Relaxed structures from a DFT study of Th at the coincidence interface of Ir(111) with Ta-terminated WC-type TaN(0001)

They can include metastable forms and reference structures, such as a clean host or a free molecule. Learned potentials proposed many of the starting structures, and made any amorphous part.

A periodic cell (Ir95N39Ta52Th), relaxed in r2SCAN with the first 42 atoms held:
187
Lattice="10.8748 0 0 -5.4374 9.4178 0 -5.4374 3.1393 24.319" pbc="T T T"
N 0.795 2.905 20.418
N 3.692 3.577 20.423
N -1.303 5.081 20.423
N 1.629 5.771 20.401
N -6.347 6.482 20.418
N -0.437 7.926 20.418
N 2.497 8.655 20.423
N -4.267 4.31 20.462
N -3.405 7.219 20.454
N -5.475 9.406 20.454
N -2.546 10.105 20.454
N 0.405 10.814 20.462
N -7.564 11.607 20.462
Ta 5.283 3.018 21.908
Ta -2.583 3.983 21.908
Ta 0.355 4.648 21.879
Ta 3.238 5.229 21.879
Ta -4.751 5.972 21.906
Ta -1.693 6.804 21.905
Ta 1.294 7.435 21.879
Ta -6.691 8.131 21.905
Ta -3.809 8.91 21.89
Ta -0.793 9.563 21.906
Ta -8.689 10.312 21.908
Ta -5.882 11.196 21.906
Ta -3.043 11.796 21.905
Ir 1.629 5.771 24.042
Ir 0.355 3.316 24.122
Ir 3.125 3.526 24.098
Ir -1.063 5.597 24.098
Ir -6.483 5.896 24.122
Ir -5.123 8.137 24.125
Ir 0.139 8.101 24.122
Ir -8.05 8.189 24.098
Ir -2.482 8.158 24.125
Ir -3.821 10.435 24.125
Ir -3.694 5.772 24.177
Ir -6.584 10.38 24.177
Ir -1.148 10.579 24.177
Ir -2.432 3.304 24.312
Ir -5.079 3.487 24.312
Ir -9.352 10.521 24.312
Ir 3.029 1.808 2.117
Ir 5.732 1.825 2.087
Ir 0.286 1.908 2.116
Ir 8.428 1.882 2.082
Ir -1.12 4.218 2.086
Ir 1.655 4.199 2.073
Ir 4.348 4.165 2.091
Ir 7.035 4.188 2.088
Ir -2.506 6.539 2.118
Ir 0.256 6.536 2.084
Ir 5.652 6.54 2.125
Ir 2.978 6.574 2.075
Ir -1.051 8.869 2.122
Ir 1.657 8.928 2.082
Ir 4.359 8.964 2.116
Ir -3.804 8.906 2.186
Ir 4.361 1.046 4.316
Ir -1.084 1.083 4.309
Ir 1.628 1.073 4.336
Ir 7.079 1.057 4.296
Ir -2.451 3.43 4.301
Ir 0.273 3.421 4.275
Ir 2.981 3.416 4.313
Ir 5.695 3.407 4.301
Ir -3.83 5.761 4.319
Ir -1.089 5.773 4.307
Ir 1.628 5.768 4.29
Ir 4.323 5.759 4.309
Ir -5.182 8.12 4.335
Ir -2.463 8.127 4.305
Ir 0.289 8.11 4.302
Ir 3.01 8.135 4.271
Ir -1.084 2.621 6.505
Ir 1.611 2.639 6.527
Ir 4.326 2.645 6.512
Ir 7.067 2.631 6.491
Ir -2.417 4.994 6.522
Ir 0.275 4.968 6.515
Ir 5.709 4.983 6.515
Ir -3.806 7.344 6.513
Ir 1.644 7.342 6.501
Ir 4.341 7.326 6.521
Ir -1.092 7.354 6.5
Ir -5.175 9.689 6.533
Ir -2.463 9.701 6.521
Ir 0.262 9.689 6.511
Ir 2.994 9.67 6.488
Ir 2.971 4.994 6.554
Ir 8.427 1.804 8.693
Ir 2.96 1.854 8.748
Ir 5.675 1.88 8.684
Ir -1.112 4.108 8.749
Ir 4.367 4.228 8.739
Ir 7.104 4.205 8.69
Ir -2.522 6.566 8.702
Ir -3.815 8.907 8.738
Ir 4.355 8.876 8.732
Ir 1.638 8.992 8.679
Ir 0.255 1.807 8.764
Ir 1.684 4.13 8.785
Ir 3.075 6.548 8.767
Ir 5.736 6.55 8.764
Ir -1.136 9.019 8.751
Th 0.26 6.565 8.972
Ir -2.442 3.283 10.897
Ir 5.764 3.466 10.864
Ir 1.524 10.481 10.861
Ir -3.709 5.716 11.015
Ir -2.461 8.13 11.027
Ir -6.613 10.371 11.006
Ir -1.131 10.584 11.028
Ir 0.369 3.32 11.105
Ir 3.097 3.516 11.102
Ir 4.366 5.854 11.091
Ir -5.139 8.087 11.053
Ir 2.813 8.135 11.084
Ir -3.847 10.427 11.054
Ir -1.11 5.503 11.288
Ir 1.68 5.704 11.305
Ir 0.131 8.204 11.282
Ta -0.46 1.763 13.297
Ta 2.394 2.364 13.304
Ta 5.294 3.027 13.296
Ta -2.578 3.983 13.31
Ta -4.732 5.981 13.305
Ta -1.705 6.858 13.345
Ta 4.186 8.136 13.292
Ta -3.811 8.907 13.293
Ta 2.185 10.319 13.284
Ta 0.345 4.629 13.382
Ta 3.269 5.206 13.365
Ta 1.318 7.421 13.384
Ta -0.839 9.613 13.352
N -2.125 2.185 14.75
N -5.477 9.403 14.744
N 0.792 2.892 14.798
N 3.699 3.569 14.799
N -4.261 4.321 14.753
N -1.309 5.083 14.802
N 1.632 5.76 14.835
N 4.534 6.481 14.795
N -3.41 7.225 14.762
N -0.435 7.933 14.815
N 2.498 8.662 14.789
N -2.553 10.108 14.763
N 0.394 10.82 14.761
Ta 2.466 2.382 16.181
Ta 5.394 3.104 16.174
Ta -2.564 3.847 16.175
Ta 0.368 4.566 16.203
Ta 3.302 5.279 16.199
Ta -4.657 6.009 16.177
Ta -1.725 6.742 16.191
Ta 1.22 7.461 16.204
Ta -6.731 8.192 16.174
Ta -3.813 8.911 16.168
Ta -0.871 9.629 16.191
Ta 2.058 10.366 16.169
Ta -5.9 11.094 16.172
N 0.792 2.869 17.61
N 3.725 3.581 17.611
N -4.236 4.317 17.609
N -1.316 5.05 17.614
N 1.63 5.769 17.617
N -6.317 6.498 17.609
N -3.401 7.221 17.61
N -0.463 7.945 17.617
N 2.479 8.681 17.609
N -5.48 9.4 17.604
N -2.552 10.111 17.611
N 0.385 10.839 17.611
N -7.574 11.575 17.607
Ta 5.392 3.103 19.044
Ta -2.565 3.847 19.044
Ta 0.369 4.569 19.031
Ta 3.299 5.28 19.03
Ta -4.658 6.008 19.04
Ta -1.726 6.739 19.04
Ta 1.219 7.463 19.032
Ta -6.73 8.192 19.035
Ta -3.81 8.911 19.04
Ta -0.871 9.627 19.043
Ta -8.816 10.364 19.043
Ta -5.899 11.096 19.038
Ta -2.97 11.799 19.038

A periodic cell (Ir95N39Ta52Th), relaxed in r2SCAN with the first 42 atoms held:
187
Lattice="10.8748 0 0 -5.4374 9.4178 0 -5.4374 3.1393 24.319" pbc="T T T"
N 0.795 2.905 20.418
N 3.692 3.577 20.423
N -1.303 5.081 20.423
N 1.629 5.771 20.401
N -6.347 6.482 20.418
N -0.437 7.926 20.418
N 2.497 8.655 20.423
N -4.267 4.31 20.462
N -3.405 7.219 20.454
N -5.475 9.406 20.454
N -2.546 10.105 20.454
N 0.405 10.814 20.462
N -7.564 11.607 20.462
Ta 5.283 3.018 21.908
Ta -2.583 3.983 21.908
Ta 0.355 4.648 21.879
Ta 3.238 5.229 21.879
Ta -4.751 5.972 21.906
Ta -1.693 6.804 21.905
Ta 1.294 7.435 21.879
Ta -6.691 8.131 21.905
Ta -3.809 8.91 21.89
Ta -0.793 9.563 21.906
Ta -8.689 10.312 21.908
Ta -5.882 11.196 21.906
Ta -3.043 11.796 21.905
Ir 1.629 5.771 24.042
Ir 0.355 3.316 24.122
Ir 3.125 3.526 24.098
Ir -1.063 5.597 24.098
Ir -6.483 5.896 24.122
Ir -5.123 8.137 24.125
Ir 0.139 8.101 24.122
Ir -8.05 8.189 24.098
Ir -2.482 8.158 24.125
Ir -3.821 10.435 24.125
Ir -3.694 5.772 24.177
Ir -6.584 10.38 24.177
Ir -1.148 10.579 24.177
Ir -2.432 3.304 24.312
Ir -5.079 3.487 24.312
Ir -9.352 10.521 24.312
Ir 3.027 1.808 2.124
Ir 5.733 1.827 2.081
Ir 0.283 1.903 2.121
Ir 8.431 1.881 2.084
Ir -1.12 4.221 2.084
Ir 1.651 4.205 2.074
Ir 4.344 4.173 2.084
Ir 7.034 4.191 2.077
Ir -2.505 6.55 2.119
Ir 0.259 6.543 2.082
Ir 5.648 6.548 2.125
Ir 2.978 6.58 2.081
Ir -1.05 8.874 2.124
Ir 1.658 8.931 2.092
Ir 4.36 8.966 2.123
Ir -3.812 8.915 2.188
Ir -1.086 1.087 4.316
Ir 1.626 1.077 4.335
Ir 4.361 1.053 4.311
Ir 7.079 1.061 4.301
Ir -2.452 3.437 4.298
Ir 2.981 3.423 4.305
Ir 5.716 3.426 4.259
Ir 0.251 3.461 4.267
Ir -3.832 5.769 4.312
Ir -1.087 5.782 4.314
Ir 1.629 5.777 4.295
Ir 4.323 5.767 4.309
Ir -5.182 8.125 4.344
Ir -2.441 8.093 4.304
Ir 0.287 8.116 4.31
Ir 2.988 8.126 4.313
Ir -1.096 2.643 6.5
Ir 7.064 2.648 6.477
Ir 1.597 2.664 6.5
Ir 4.352 2.663 6.468
Ir -2.429 5.004 6.514
Ir 0.268 5 6.531
Ir 5.714 4.996 6.505
Ir -3.799 7.343 6.526
Ir 1.622 7.341 6.55
Ir 4.338 7.328 6.541
Ir -1.081 7.355 6.532
Ir -5.169 9.696 6.535
Ir -2.452 9.692 6.494
Ir 0.255 9.712 6.517
Ir 2.98 9.679 6.512
Ir 2.981 4.995 6.553
Ir 0.142 1.806 8.724
Ir 8.4 1.808 8.688
Ir 5.75 1.902 8.657
Ir -1.066 4.189 8.734
Ir 7.11 4.231 8.691
Ir -2.427 6.578 8.735
Ir -3.861 8.857 8.741
Ir -1.077 8.892 8.739
Ir 1.585 8.917 8.743
Ir 4.336 8.885 8.737
Ir 1.599 4.318 8.759
Ir 4.394 4.329 8.752
Ir 0.249 6.577 8.805
Ir 2.98 6.592 8.786
Ir 5.745 6.572 8.78
Th 2.933 1.903 8.928
Ir -2.412 3.333 10.866
Ir 5.774 3.497 10.88
Ir 1.539 10.508 10.867
Ir 0.353 3.352 11.043
Ir -3.691 5.749 11.009
Ir -6.621 10.402 11.011
Ir -1.037 5.633 11.089
Ir 4.368 5.904 11.092
Ir -5.133 8.095 11.077
Ir 0.171 8.111 11.088
Ir -2.458 8.184 11.058
Ir 2.833 8.166 11.097
Ir 1.627 5.789 11.203
Ir -3.937 10.4 11.234
Ir -1.098 10.608 11.203
Ir 3.14 3.623 11.268
Ta -0.462 1.777 13.299
Ta 2.405 2.357 13.35
Ta 5.285 3.044 13.317
Ta -2.594 3.961 13.289
Ta 0.347 4.64 13.328
Ta -4.738 5.962 13.301
Ta -1.7 6.776 13.3
Ta 1.302 7.442 13.346
Ta 4.186 8.133 13.307
Ta -3.807 8.856 13.332
Ta 2.161 10.311 13.287
Ta 3.247 5.254 13.37
Ta -0.793 9.53 13.365
N -2.129 2.176 14.747
N 0.793 2.895 14.794
N 3.697 3.576 14.801
N -4.266 4.31 14.758
N -1.305 5.069 14.781
N 1.626 5.769 14.816
N 4.532 6.483 14.799
N -3.402 7.203 14.765
N -0.44 7.91 14.807
N 2.497 8.654 14.79
N -5.475 9.396 14.754
N -2.54 10.089 14.771
N 0.393 10.807 14.76
Ta 2.466 2.377 16.189
Ta 5.391 3.098 16.179
Ta -2.565 3.839 16.167
Ta 0.368 4.564 16.186
Ta 3.298 5.279 16.199
Ta -4.657 6.001 16.178
Ta -1.725 6.727 16.179
Ta 1.218 7.457 16.194
Ta -6.732 8.189 16.178
Ta -3.809 8.903 16.179
Ta -0.872 9.619 16.194
Ta 2.057 10.359 16.17
Ta -5.9 11.09 16.172
N 0.79 2.869 17.607
N 3.724 3.579 17.613
N -4.235 4.313 17.609
N -1.315 5.045 17.606
N 1.626 5.767 17.61
N -6.317 6.494 17.61
N -3.399 7.213 17.609
N -0.464 7.936 17.613
N 2.476 8.677 17.608
N -5.48 9.398 17.607
N -2.551 10.107 17.614
N 0.385 10.834 17.612
N -7.574 11.572 17.605
Ta 5.392 3.1 19.046
Ta -2.564 3.845 19.042
Ta 0.368 4.568 19.027
Ta 3.298 5.279 19.03
Ta -4.658 6.006 19.04
Ta -1.726 6.736 19.037
Ta 1.219 7.46 19.029
Ta -6.731 8.19 19.037
Ta -3.81 8.908 19.042
Ta -0.871 9.624 19.044
Ta -8.816 10.362 19.043
Ta -5.899 11.095 19.038
Ta -2.971 11.798 19.04

A periodic cell (Ir95N39Ta52Th), relaxed in r2SCAN with the first 42 atoms held:
187
Lattice="10.8748 0 0 -5.4374 9.4178 0 -5.4374 3.1393 24.319" pbc="T T T"
N 0.795 2.905 20.418
N 3.692 3.577 20.423
N -1.303 5.081 20.423
N 1.629 5.771 20.401
N -6.347 6.482 20.418
N -0.437 7.926 20.418
N 2.497 8.655 20.423
N -4.267 4.31 20.462
N -3.405 7.219 20.454
N -5.475 9.406 20.454
N -2.546 10.105 20.454
N 0.405 10.814 20.462
N -7.564 11.607 20.462
Ta 5.283 3.018 21.908
Ta -2.583 3.983 21.908
Ta 0.355 4.648 21.879
Ta 3.238 5.229 21.879
Ta -4.751 5.972 21.906
Ta -1.693 6.804 21.905
Ta 1.294 7.435 21.879
Ta -6.691 8.131 21.905
Ta -3.809 8.91 21.89
Ta -0.793 9.563 21.906
Ta -8.689 10.312 21.908
Ta -5.882 11.196 21.906
Ta -3.043 11.796 21.905
Ir 1.629 5.771 24.042
Ir 0.355 3.316 24.122
Ir 3.125 3.526 24.098
Ir -1.063 5.597 24.098
Ir -6.483 5.896 24.122
Ir -5.123 8.137 24.125
Ir 0.139 8.101 24.122
Ir -8.05 8.189 24.098
Ir -2.482 8.158 24.125
Ir -3.821 10.435 24.125
Ir -3.694 5.772 24.177
Ir -6.584 10.38 24.177
Ir -1.148 10.579 24.177
Ir -2.432 3.304 24.312
Ir -5.079 3.487 24.312
Ir -9.352 10.521 24.312
Ir 3.028 1.812 2.116
Ir 5.73 1.832 2.08
Ir 0.286 1.906 2.123
Ir 8.432 1.885 2.078
Ir -1.122 4.227 2.081
Ir 1.651 4.207 2.077
Ir 4.344 4.174 2.092
Ir 7.029 4.196 2.084
Ir -2.508 6.547 2.117
Ir 0.257 6.544 2.075
Ir 5.649 6.547 2.129
Ir 2.978 6.579 2.082
Ir -1.053 8.876 2.131
Ir 1.659 8.931 2.083
Ir 4.363 8.967 2.121
Ir -3.81 8.912 2.189
Ir -1.087 1.09 4.314
Ir 1.608 1.101 4.306
Ir 4.359 1.057 4.31
Ir 7.098 1.079 4.259
Ir -2.454 3.437 4.295
Ir 2.98 3.427 4.311
Ir 5.692 3.417 4.3
Ir 0.271 3.451 4.309
Ir -3.833 5.772 4.316
Ir -1.092 5.76 4.271
Ir 1.625 5.779 4.295
Ir 4.321 5.77 4.31
Ir -5.18 8.128 4.344
Ir -2.443 8.123 4.336
Ir 0.287 8.117 4.301
Ir 2.988 8.128 4.308
Ir -1.091 2.637 6.515
Ir 7.069 2.639 6.476
Ir 1.608 2.653 6.529
Ir 4.321 2.653 6.512
Ir -2.425 4.996 6.495
Ir 0.269 4.992 6.535
Ir 5.705 4.998 6.516
Ir -1.073 7.33 6.496
Ir 1.615 7.344 6.547
Ir 4.34 7.333 6.538
Ir -3.791 7.35 6.538
Ir -5.177 9.706 6.521
Ir -2.466 9.723 6.503
Ir 0.283 9.719 6.477
Ir 2.985 9.688 6.491
Ir 2.975 5.006 6.55
Ir 8.415 1.818 8.68
Ir 2.934 1.951 8.731
Ir 5.698 1.993 8.664
Ir -1.065 4.175 8.743
Ir 7.106 4.226 8.697
Ir 4.348 4.264 8.743
Ir -2.458 6.508 8.704
Ir -3.881 8.914 8.724
Ir 1.706 8.906 8.697
Ir 4.354 8.893 8.742
Ir 0.249 1.819 8.761
Ir 1.633 4.216 8.8
Ir 0.31 6.495 8.785
Ir 2.99 6.579 8.787
Ir 5.744 6.568 8.764
Th -1.084 8.958 8.947
Ir 1.503 10.503 10.845
Ir -2.446 3.335 10.868
Ir 5.754 3.525 10.895
Ir -3.721 5.758 10.998
Ir -6.637 10.411 11.002
Ir 0.305 3.37 11.057
Ir 3.033 3.568 11.064
Ir -1.068 5.653 11.09
Ir 4.34 5.888 11.071
Ir -5.168 8.122 11.065
Ir 2.813 8.166 11.117
Ir -3.857 10.474 11.066
Ir 1.606 5.792 11.219
Ir -2.531 8.145 11.218
Ir -1.151 10.747 11.232
Ir 0.163 8.064 11.279
Ta -0.457 1.766 13.291
Ta 2.383 2.383 13.302
Ta 5.318 3.034 13.321
Ta -2.577 3.958 13.291
Ta 0.349 4.634 13.342
Ta 3.257 5.214 13.342
Ta -4.729 5.972 13.3
Ta -1.673 6.777 13.34
Ta 4.185 8.126 13.309
Ta -3.841 8.919 13.325
Ta 2.174 10.307 13.274
Ta 1.335 7.409 13.391
Ta -0.817 9.55 13.367
N -2.125 2.174 14.744
N 0.789 2.895 14.793
N 3.702 3.571 14.791
N -4.259 4.311 14.751
N -1.302 5.068 14.798
N 1.637 5.754 14.825
N 4.535 6.478 14.793
N -3.406 7.213 14.76
N -0.438 7.906 14.825
N 2.501 8.652 14.797
N -5.482 9.401 14.758
N -2.55 10.101 14.757
N 0.398 10.803 14.757
Ta 2.468 2.378 16.177
Ta 5.394 3.097 16.177
Ta -2.563 3.838 16.17
Ta 0.371 4.56 16.193
Ta 3.304 5.274 16.193
Ta -4.655 6.004 16.175
Ta -1.725 6.729 16.19
Ta 1.221 7.453 16.207
Ta -6.729 8.186 16.18
Ta -3.81 8.906 16.176
Ta -0.871 9.62 16.193
Ta 2.06 10.358 16.168
Ta -5.9 11.091 16.172
N 0.793 2.867 17.607
N 3.724 3.578 17.608
N -4.233 4.313 17.608
N -1.314 5.043 17.611
N 1.631 5.763 17.613
N -6.316 6.492 17.608
N -3.4 7.214 17.61
N -0.463 7.938 17.617
N 2.479 8.678 17.611
N -5.479 9.398 17.607
N -2.55 10.109 17.61
N 0.386 10.834 17.611
N -7.573 11.572 17.605
Ta 5.392 3.1 19.044
Ta -2.564 3.844 19.043
Ta 0.369 4.567 19.029
Ta 3.3 5.278 19.029
Ta -4.657 6.006 19.039
Ta -1.726 6.737 19.04
Ta 1.22 7.46 19.032
Ta -6.73 8.19 19.037
Ta -3.809 8.909 19.041
Ta -0.87 9.625 19.043
Ta -8.815 10.362 19.043
Ta -5.898 11.095 19.038
Ta -2.97 11.798 19.037

A periodic cell (Ir95N39Ta52Th), relaxed in r2SCAN with the first 42 atoms held:
187
Lattice="10.8748 0 0 -5.4374 9.4178 0 -5.4374 3.1393 24.319" pbc="T T T"
N 0.795 2.905 20.418
N 3.692 3.577 20.423
N -1.303 5.081 20.423
N 1.629 5.771 20.401
N -6.347 6.482 20.418
N -0.437 7.926 20.418
N 2.497 8.655 20.423
N -4.267 4.31 20.462
N -3.405 7.219 20.454
N -5.475 9.406 20.454
N -2.546 10.105 20.454
N 0.405 10.814 20.462
N -7.564 11.607 20.462
Ta 5.283 3.018 21.908
Ta -2.583 3.983 21.908
Ta 0.355 4.648 21.879
Ta 3.238 5.229 21.879
Ta -4.751 5.972 21.906
Ta -1.693 6.804 21.905
Ta 1.294 7.435 21.879
Ta -6.691 8.131 21.905
Ta -3.809 8.91 21.89
Ta -0.793 9.563 21.906
Ta -8.689 10.312 21.908
Ta -5.882 11.196 21.906
Ta -3.043 11.796 21.905
Ir 1.629 5.771 24.042
Ir 0.355 3.316 24.122
Ir 3.125 3.526 24.098
Ir -1.063 5.597 24.098
Ir -6.483 5.896 24.122
Ir -5.123 8.137 24.125
Ir 0.139 8.101 24.122
Ir -8.05 8.189 24.098
Ir -2.482 8.158 24.125
Ir -3.821 10.435 24.125
Ir -3.694 5.772 24.177
Ir -6.584 10.38 24.177
Ir -1.148 10.579 24.177
Ir -2.432 3.304 24.312
Ir -5.079 3.487 24.312
Ir -9.352 10.521 24.312
Ir 3.02 1.808 2.116
Ir 5.724 1.831 2.081
Ir 0.273 1.906 2.124
Ir 8.418 1.887 2.079
Ir -1.133 4.226 2.089
Ir 1.641 4.21 2.074
Ir 4.337 4.174 2.088
Ir 7.023 4.196 2.087
Ir -2.514 6.546 2.123
Ir 0.246 6.543 2.076
Ir 5.644 6.548 2.127
Ir 2.97 6.581 2.072
Ir -1.061 8.871 2.126
Ir 1.648 8.932 2.094
Ir 4.354 8.97 2.115
Ir -3.816 8.912 2.192
Ir -1.082 1.106 4.277
Ir 1.615 1.083 4.339
Ir 4.328 1.066 4.279
Ir 7.062 1.066 4.294
Ir -2.469 3.441 4.298
Ir 2.967 3.424 4.312
Ir 5.677 3.416 4.3
Ir 0.256 3.452 4.306
Ir -3.845 5.775 4.318
Ir -1.104 5.786 4.311
Ir 1.614 5.761 4.261
Ir 4.308 5.772 4.305
Ir -5.195 8.128 4.344
Ir -2.453 8.126 4.349
Ir 0.273 8.118 4.306
Ir 2.977 8.13 4.3
Ir -1.107 2.636 6.497
Ir 7.041 2.634 6.493
Ir 1.592 2.658 6.54
Ir 4.297 2.655 6.504
Ir -2.448 5.006 6.511
Ir 0.259 4.995 6.535
Ir 2.95 5.001 6.531
Ir 5.686 4.999 6.508
Ir -3.821 7.348 6.533
Ir 1.61 7.324 6.511
Ir 4.31 7.34 6.541
Ir -5.195 9.706 6.517
Ir -2.475 9.719 6.527
Ir 0.229 9.728 6.486
Ir 2.982 9.698 6.468
Ir -1.079 7.362 6.552
Ir 2.925 1.875 8.737
Ir 8.425 1.895 8.654
Ir 5.609 1.967 8.686
Ir -1.097 4.173 8.743
Ir 7.074 4.234 8.675
Ir 4.322 4.254 8.732
Ir -2.46 6.58 8.731
Ir -3.842 8.923 8.749
Ir 4.408 8.89 8.723
Ir 0.228 1.823 8.752
Ir 1.608 4.207 8.79
Ir 0.185 6.483 8.794
Ir 3.012 6.515 8.768
Ir 5.72 6.57 8.764
Ir -1.228 8.952 8.768
Th 1.561 8.92 8.93
Ir -2.49 3.36 10.849
Ir 5.705 3.551 10.866
Ir -3.741 5.762 10.993
Ir -6.687 10.424 11.005
Ir -1.186 10.592 10.996
Ir 0.275 3.356 11.052
Ir 3.028 3.533 11.069
Ir -1.089 5.604 11.107
Ir 4.325 5.869 11.067
Ir -5.204 8.123 11.072
Ir -2.533 8.184 11.052
Ir -3.909 10.467 11.073
Ir 1.433 10.654 11.139
Ir 1.587 5.78 11.203
Ir 0.015 8 11.26
Ir 2.828 8.143 11.27
Ta -0.423 1.748 13.29
Ta 2.431 2.363 13.294
Ta 5.323 3.004 13.293
Ta -2.559 3.975 13.284
Ta 0.353 4.635 13.335
Ta 3.249 5.208 13.334
Ta -4.724 5.961 13.302
Ta -1.692 6.811 13.31
Ta -3.789 8.902 13.3
Ta -0.779 9.591 13.316
Ta 1.303 7.428 13.389
Ta -6.633 8.123 13.358
Ta 2.237 10.251 13.382
N -4.244 4.306 14.745
N -2.531 10.097 14.75
N -2.1 2.173 14.758
N 0.809 2.89 14.782
N 3.715 3.564 14.782
N -1.291 5.073 14.785
N 1.64 5.754 14.82
N 4.546 6.465 14.803
N -3.391 7.214 14.755
N -0.43 7.924 14.804
N 2.512 8.637 14.838
N -5.455 9.392 14.766
N 0.428 10.801 14.767
Ta 2.481 2.375 16.171
Ta 5.408 3.094 16.169
Ta -2.549 3.839 16.167
Ta 0.381 4.56 16.186
Ta 3.312 5.269 16.189
Ta -4.643 5.997 16.175
Ta -1.715 6.732 16.178
Ta 1.227 7.45 16.208
Ta -6.715 8.177 16.198
Ta -3.795 8.903 16.17
Ta -0.859 9.62 16.18
Ta 2.073 10.355 16.199
Ta -5.881 11.09 16.173
N 0.803 2.866 17.605
N 3.733 3.576 17.605
N -4.225 4.311 17.606
N -1.306 5.044 17.606
N 1.637 5.76 17.612
N -6.308 6.486 17.612
N -3.391 7.213 17.606
N -0.459 7.939 17.613
N 2.486 8.67 17.623
N -5.467 9.396 17.611
N -2.541 10.107 17.606
N 0.389 10.834 17.613
N -7.56 11.575 17.612
Ta 5.396 3.1 19.043
Ta -2.559 3.845 19.042
Ta 0.373 4.566 19.026
Ta 3.303 5.276 19.028
Ta -4.652 6.004 19.039
Ta -1.722 6.736 19.036
Ta 1.222 7.458 19.033
Ta -6.725 8.188 19.042
Ta -3.804 8.908 19.04
Ta -0.868 9.624 19.041
Ta -8.811 10.362 19.05
Ta -5.892 11.094 19.039
Ta -2.965 11.797 19.034
